Relaxed structures: P63mc KSnAs(10-10) on F-43m ZnTe(110)

1 cell of KSnAs(10-10) on 2 of ZnTe(110), with [1-210] along [1-10]; the film is strained by +4.5% and −4.1% in the plane and +0.4% along its normal. The learned potential PET-MAD placed the film on the substrate, for up to three pairs of terminations. DFT then relaxed up to 6 Å on each side of the interface, with the rest of the substrate held and the rest of the film rigid, and the same atoms of each slab alone.

The interface (14 As, 14 K, 14 Sn, 18 Te and 18 Zn atoms), relaxed in r2SCAN+rVV10:
78
Lattice="4.303 0 0 0 12.1707 0 0 0 56" pbc="T T F"
Te 2.148 4.4 6.552
Te 2.148 10.485 6.552
Zn 4.298 5.62 7.28
Zn 4.298 11.705 7.28
Zn 2.15 3.059 8.813
Zn 2.15 9.144 8.813
Te 4.3 1.528 8.918
Te 4.3 7.613 8.918
Te 2.152 4.547 11.021
Te 2.152 10.633 11.021
Zn 0.001 6.075 11.065
Zn 0.001 12.16 11.065
Te 0 1.521 13.187
Zn 2.151 3.043 13.187
Te 0 7.607 13.187
Zn 2.151 9.128 13.187
Zn 0 0 15.339
Te 2.151 4.564 15.339
Zn 0 6.085 15.339
Te 2.151 10.649 15.339
Te 0 1.521 17.49
Zn 2.151 3.043 17.49
Te 0 7.607 17.49
Zn 2.151 9.128 17.49
Te 2.156 4.598 19.608
Zn 0.006 12.135 19.596
Zn 0.004 6.125 19.686
Te 2.158 10.625 19.658
Te 0.01 1.564 21.733
Zn 2.162 3.094 21.743
Zn 2.159 9.089 21.835
Te 0.009 7.591 21.864
Zn 0.005 11.701 23.309
Te 2.172 4.577 23.895
Te 2.157 10.535 24.042
Zn 0.022 6.168 24.142
K 0.032 2.382 25.685
As 0.029 7.343 26.355
Sn 2.18 5.635 26.886
K 2.185 9.818 27.433
As 2.185 1.095 27.582
Sn 0.034 0.088 28.891
Sn 0.032 6.244 29.187
K 2.185 3.386 29.842
As 2.184 7.686 30.08
As 0.034 1.495 31.266
K 0.033 9.757 31.274
Sn 2.184 0.229 32.441
Sn 2.185 6.313 32.51
K 0.035 3.671 33.677
As 0.033 7.578 33.684
As 2.185 1.495 34.847
K 2.184 9.757 34.856
Sn 0.032 0.229 36.022
Sn 0.033 6.313 36.091
K 2.186 3.671 37.259
As 2.184 7.578 37.265
As 0.034 1.495 38.428
K 0.033 9.757 38.437
Sn 2.184 0.229 39.603
Sn 2.185 6.313 39.672
K 0.035 3.671 40.84
As 0.033 7.578 40.846
As 2.185 1.495 42.009
K 2.184 9.757 42.018
Sn 0.032 0.229 43.184
Sn 0.033 6.313 43.254
K 2.186 3.671 44.421
As 2.184 7.578 44.428
As 0.039 1.49 45.586
K 0.035 9.631 45.734
Sn 2.194 0.175 46.744
Sn 2.169 6.291 46.812
As 0.017 7.306 48.087
K 0.007 3.87 48.3
As 2.151 1.503 49.172
Sn 4.3 12.071 49.42
K 2.165 9.202 49.466

The strained slab of P63mc KSnAs(10-10) alone (14 As, 14 K and 14 Sn atoms), relaxed in r2SCAN+rVV10:
42
Lattice="4.303 0 0 0 12.1707 0 0 0 38.4" pbc="T T F"
Sn 2.187 6.029 7.517
K 0.038 3.138 7.569
As 0.036 7.639 7.894
K 2.188 9.957 8.771
As 2.19 1.228 8.934
Sn 0.039 0.242 10.234
Sn 0.042 6.292 10.314
K 2.195 3.586 11.276
As 2.194 7.653 11.462
As 0.044 1.54 12.618
K 0.043 9.803 12.626
Sn 2.194 0.274 13.793
Sn 2.195 6.359 13.862
K 0.045 3.716 15.029
As 0.044 7.624 15.036
As 2.196 1.54 16.199
K 2.195 9.803 16.208
Sn 0.043 0.274 17.374
Sn 0.044 6.359 17.443
K 2.197 3.716 18.611
As 2.195 7.624 18.617
As 0.044 1.54 19.78
K 0.043 9.803 19.789
Sn 2.194 0.274 20.955
Sn 2.195 6.359 21.024
K 0.045 3.716 22.192
As 0.044 7.624 22.198
As 2.196 1.54 23.361
K 2.195 9.803 23.37
Sn 0.043 0.274 24.536
Sn 0.044 6.359 24.605
K 2.197 3.716 25.773
As 2.195 7.624 25.78
As 0.05 1.535 26.938
K 0.046 9.677 27.086
Sn 2.205 0.221 28.096
Sn 2.179 6.337 28.164
As 0.028 7.352 29.439
K 0.018 3.916 29.652
As 2.161 1.549 30.524
K 2.176 9.247 30.817
Sn 0.008 12.117 30.772
